Relaxed structures: Mg2Al2S2Se3

Sheets with different numbers of (0001) layers were taken from layered Mg2Al2S2Se3, stacked as in the bulk. Indices refer to the conventional cell of the ordered crystal (P-3m1). Each sheet stands free in vacuum, and its atoms and in-plane lattice relaxed.

Mg2Al2S2Se3 (P-3m1), relaxed in rVV10 (our DFT code):
{"group": "P-3m1", "cell": {"a": 3.865, "c": 15.742}, "sites": [["Al", "2d", "1/3", "2/3", 0.6748], ["Mg", "2d", "1/3", "2/3", 0.1034], ["S", "2d", "1/3", "2/3", 0.8136], ["Se", "1a", 0, 0, 0], ["Se", "2d", "1/3", "2/3", 0.3952]]}

Mg2Al2S2Se3 (P-3m1), relaxed in r2SCAN+D3(BJ) (our DFT code):
{"group": "P-3m1", "cell": {"a": 3.805, "c": 15.656}, "sites": [["Al", "2d", "1/3", "2/3", 0.6764], ["Mg", "2d", "1/3", "2/3", 0.102], ["S", "2d", "1/3", "2/3", 0.8143], ["Se", "1a", 0, 0, 0], ["Se", "2d", "1/3", "2/3", 0.3924]]}

Mg2Al2S2Se3 (P-3m1), relaxed in LDA (CP2K):
{"group": "P-3m1", "cell": {"a": 3.794, "c": 15.5}, "sites": [["Al", "2d", "1/3", "2/3", 0.6742], ["Mg", "2d", "1/3", "2/3", 0.1033], ["S", "2d", "1/3", "2/3", 0.8133], ["Se", "1a", 0, 0, 0], ["Se", "2d", "1/3", "2/3", 0.3959]]}

A sheet of Mg2Al2S2Se3 (P-3m1), 1 layer, relaxed in HSE06+D3 (VASP):
9
Lattice="3.8025 0 0 -1.9012 3.2931 0 0 0 25.4437" pbc="T T F"
Se 1.901 1.098 6.582
Al 0 2.195 7.664
S 0 2.195 9.822
Mg 1.901 1.098 11.125
Se 0 0 12.722
Mg 0 2.195 14.318
S 1.901 1.098 15.622
Al 1.901 1.098 17.78
Se 0 2.195 18.862

A sheet of Mg2Al2S2Se3 (P-3m1), 1 layer, relaxed in rVV10 (our DFT code):
9
Lattice="3.8619 0 0 -1.931 3.3445 0 0 0 25.4437" pbc="T T F"
Se 1.931 1.115 6.495
Al 0 2.23 7.6
S 0 2.23 9.785
Mg 1.931 1.115 11.093
Se 0 0 12.722
Mg 0 2.23 14.351
S 1.931 1.115 15.659
Al 1.931 1.115 17.844
Se 0 2.23 18.949

A sheet of Mg2Al2S2Se3 (P-3m1), 1 layer, relaxed in r2SCAN+D3(BJ) (our DFT code):
9
Lattice="3.8051 0 0 -1.9026 3.2953 0 0 0 25.4437" pbc="T T F"
Se 1.903 1.098 6.573
Al 0 2.197 7.653
S 0 2.197 9.814
Mg 1.903 1.098 11.125
Se 0 0 12.722
Mg 0 2.197 14.319
S 1.903 1.098 15.63
Al 1.903 1.098 17.79
Se 0 2.197 18.871

A sheet of Mg2Al2S2Se3 (P-3m1), 1 layer, relaxed in LDA (CP2K):
9
Lattice="3.7903 0 0 -1.8952 3.2825 0 0 0 25.4437" pbc="T T F"
Se 1.895 1.094 6.585
Al 0 2.188 7.674
S 0 2.188 9.829
Mg 1.895 1.094 11.123
Se 0 0 12.722
Mg 0 2.188 14.321
S 1.895 1.094 15.615
Al 1.895 1.094 17.77
Se 0 2.188 18.859

A sheet of Mg2Al2S2Se3 (P-3m1), 2 layers, relaxed in HSE06+D3 (VASP):
18
Lattice="3.8025 0 0 -1.9012 3.2931 0 0 0 41.1861" pbc="T T F"
Se 1.901 1.098 6.555
Al 0 2.195 7.637
S 0 2.195 9.796
Mg 1.901 1.098 11.098
Se 0 0 12.695
Mg 0 2.195 14.291
S 1.901 1.098 15.592
Al 1.901 1.098 17.75
Se 0 2.195 18.828
Se 1.901 1.098 22.358
Al 0 2.195 23.436
S 0 2.195 25.594
Mg 1.901 1.098 26.895
Se 0 0 28.492
Mg 0 2.195 30.088
S 1.901 1.098 31.391
Al 1.901 1.098 33.549
Se 0 2.195 34.631

A sheet of Mg2Al2S2Se3 (P-3m1), 2 layers, relaxed in rVV10 (our DFT code):
18
Lattice="3.8637 0 0 -1.9319 3.3461 0 0 0 41.1861" pbc="T T F"
Se 1.932 1.115 6.507
Al 0 2.231 7.612
S 0 2.231 9.797
Mg 1.932 1.115 11.104
Se 0 0 12.732
Mg 0 2.231 14.362
S 1.932 1.115 15.666
Al 1.932 1.115 17.851
Se 0 2.231 18.954
Se 1.932 1.115 22.232
Al 0 2.231 23.335
S 0 2.231 25.52
Mg 1.932 1.115 26.824
Se 0 0 28.454
Mg 0 2.231 30.082
S 1.932 1.115 31.389
Al 1.932 1.115 33.574
Se 0 2.231 34.679

A sheet of Mg2Al2S2Se3 (P-3m1), 2 layers, relaxed in r2SCAN+D3(BJ) (our DFT code):
18
Lattice="3.8049 0 0 -1.9025 3.2951 0 0 0 41.1861" pbc="T T F"
Se 1.902 1.098 6.617
Al 0 2.197 7.698
S 0 2.197 9.858
Mg 1.902 1.098 11.17
Se 0 0 12.767
Mg 0 2.197 14.363
S 1.902 1.098 15.674
Al 1.902 1.098 17.833
Se 0 2.197 18.91
Se 1.902 1.098 22.276
Al 0 2.197 23.353
S 0 2.197 25.513
Mg 1.902 1.098 26.823
Se 0 0 28.42
Mg 0 2.197 30.016
S 1.902 1.098 31.328
Al 1.902 1.098 33.488
Se 0 2.197 34.569
